Relaxed crystal structures

KPdCrF6 (F-43m), relaxed in r2SCAN+U:
{"group": "F-43m", "cell": {"a": 8.134}, "sites": [["K", "4c", 0.25, 0.25, 0.25], ["Cr", "4a", 0, 0, 0], ["Pd", "4b", 0.5, 0.5, 0.5], ["F", "24f", 0.2355, 0, 0]]}

KPtCrF6 (F-43m), relaxed in r2SCAN+U:
{"group": "F-43m", "cell": {"a": 8.213}, "sites": [["K", "4c", 0.25, 0.25, 0.25], ["Cr", "4a", 0, 0, 0], ["Pt", "4b", 0.5, 0.5, 0.5], ["F", "24f", 0.2338, 0, 0]]}

KPdCrF6 (F-43m), relaxed in HSE06:
{"group": "F-43m", "cell": {"a": 8.155}, "sites": [["K", "4c", 0.25, 0.25, 0.25], ["Cr", "4a", 0, 0, 0], ["Pd", "4b", 0.5, 0.5, 0.5], ["F", "24f", 0.2345, 0, 0]]}

KPdCrF6 (Imma), relaxed in r2SCAN+U:
{"group": "Imma", "cell": {"a": 7.179, "b": 7.488, "c": 10.332}, "sites": [["K", "4e", 0, 0.25, 0.6236], ["Cr", "4a", 0, 0, 0], ["Pd", "4c", 0.25, 0.25, 0.25], ["F", "4e", 0, 0.25, 0.9681], ["F", "4e", 0, 0.25, 0.3633], ["F", "16j", 0.188, 0.0179, 0.128]]}

KPdCrF6 (P4/nmm), relaxed in r2SCAN+U:
{"group": "P4/nmm", "origin": 2, "cell": {"a": 5.761, "c": 8.147}, "sites": [["K", "2a", 0.75, 0.25, 0], ["Pd", "2c", 0.25, 0.25, 0.2636], ["Cr", "2c", 0.25, 0.25, 0.751], ["F", "2c", 0.25, 0.25, 0.5217], ["F", "2c", 0.25, 0.25, 0.9922], ["F", "8j", 0.0146, 0.0146, 0.7667]]}
